Relaxed structures from a DFT study of these cases:
- solid Ir(C11H18P)(CO) (C11H18P has SMILES CCP(CC)CCc1cc[cH-]c1); molecular crystal, 4 formula units per primitive cell, hypothetical packing copied from the Rh analogue
- gaseous Ir(C11H18P)(CO) (C11H18P has SMILES CCP(CC)CCc1cc[cH-]c1); 4 formula units per primitive cell, hypothetical packing copied from the Rh analogue

They can include metastable forms, forms that only their symmetry keeps from distorting, and reference structures, such as a clean host or a free molecule. Many lattices were held, and may come from another functional.

The crystal (Ir(C11H18P)(CO)), relaxed in rev-vdW-DF2 with the lattice free:
{"group": "Pna2_1", "cell": {"a": 11.417, "b": 9.899, "c": 10.943}, "sites": [["C", "4a", 0.0045, 0.8456, 0.3878], ["C", "4a", 0.0548, 0.1115, 0.9974], ["C", "4a", 0.0554, 0.0956, 0.7837], ["C", "4a", 0.0716, 0.2471, 0.4195], ["C", "4a", 0.0847, 0.544, 0.7034], ["C", "4a", 0.1161, 0.764, 0.3814], ["C", "4a", 0.1449, 0.0192, 0.9615], ["C", "4a", 0.1459, 0.0108, 0.8299], ["C", "4a", 0.1731, 0.6245, 0.0717], ["C", "4a", 0.1805, 0.4959, 0.9957], ["C", "4a", 0.1951, 0.6124, 0.7528], ["C", "4a", 0.2096, 0.839, 0.3061], ["H", "4a", 0.0232, 0.5186, 0.7773], ["H", "4a", 0.0316, 0.1393, 0.0908], ["H", "4a", 0.0347, 0.1114, 0.6873], ["H", "4a", 0.038, 0.6131, 0.6411], ["H", "4a", 0.0934, 0.465, 0.9615], ["H", "4a", 0.1002, 0.6632, 0.3414], ["H", "4a", 0.1051, 0.4518, 0.6513], ["H", "4a", 0.1144, 0.6098, 0.1503], ["H", "4a", 0.1383, 0.7098, 0.0181], ["H", "4a", 0.1485, 0.7459, 0.475], ["H", "4a", 0.1729, 0.7085, 0.7988], ["H", "4a", 0.1817, 0.8463, 0.2098], ["H", "4a", 0.2049, 0.2872, 0.8083], ["H", "4a", 0.2063, 0.967, 0.0209], ["H", "4a", 0.208, 0.9523, 0.7761], ["H", "4a", 0.2149, 0.4111, 0.0508], ["H", "4a", 0.2395, 0.1527, 0.6058], ["H", "4a", 0.2432, 0.1377, 0.1787], ["Ir", "4a", 0.0336, 0.0695, 0.3992], ["O", "4a", 0.1036, 0.3608, 0.4318], ["P", "4a", 0.2205, 0.0135, 0.3643]]}

A free molecule (12 C, 18 H, 1 Ir, 1 O and 1 P atoms), relaxed in rev-vdW-DF2:
33
pbc="F F F"
H -3.317 1.94 -1.245
H -2.296 2.035 0.215
H -3.403 0.663 -0.014
H -2.871 -3.33 0.002
H -3.075 -1.9 -1.025
H -1.661 -2.957 -1.24
H 2.735 -0.753 -1.969
H 1.6 0.581 -2.216
H -0.95 1.302 -1.799
H -2.013 -0.107 -2.01
H -0.875 -2.316 1.133
H -2.241 -1.218 1.273
H 1.082 -2.046 -0.683
H 0.266 -1.503 -2.169
H 3.302 0.644 3.004
H 2.762 3.059 1.9
H 2.983 -1.249 1.099
H 2.122 2.672 -0.711
O -1.529 1.307 3.168
C -0.598 1.143 2.458
C -2.719 1.351 -0.535
C -2.331 -2.508 -0.491
C 1.908 -0.195 -1.496
C -1.604 0.596 -1.262
C -1.558 -1.684 0.543
C 0.73 -1.154 -1.23
C 2.993 0.817 1.976
C 2.704 2.102 1.389
C 2.826 -0.18 0.975
C 2.372 1.903 0.016
C 2.379 0.483 -0.23
P -0.503 -0.327 -0.109
Ir 0.777 0.827 1.284

A free molecule (12 C, 18 H, 1 Ir, 1 O and 1 P atoms), relaxed in rev-vdW-DF2:
33
pbc="F F F"
H -3.036 -2.656 -1.343
H -2.621 -1.792 0.164
H -1.657 -3.19 -0.36
H 3.17 -2.64 0.456
H 3.132 -0.963 -0.128
H 2.293 -1.386 1.38
H 0.771 2.728 -1.975
H -0.805 1.924 -1.993
H -1.879 -0.49 -1.867
H -0.861 -1.854 -2.388
H 0.714 -2.887 0.083
H 1.48 -2.389 -1.439
H 1.923 0.663 -1.308
H 0.872 0.229 -2.675
H 0.76 2.625 3.222
H -1.904 2.772 2.75
H 2.023 2.298 0.854
H -2.302 2.564 0.071
O -0.988 -1.94 2.917
C -0.774 -0.94 2.324
C -2.204 -2.304 -0.716
C 2.537 -1.744 0.37
C 0.169 1.947 -1.478
C -1.299 -1.355 -1.504
C 1.259 -2.063 -0.407
C 0.872 0.583 -1.629
C 0.284 2.549 2.248
C -1.135 2.625 1.997
C 0.949 2.378 1.003
C -1.348 2.522 0.589
C -0.064 2.299 -0.027
P 0.077 -0.657 -0.495
Ir -0.41 0.542 1.305
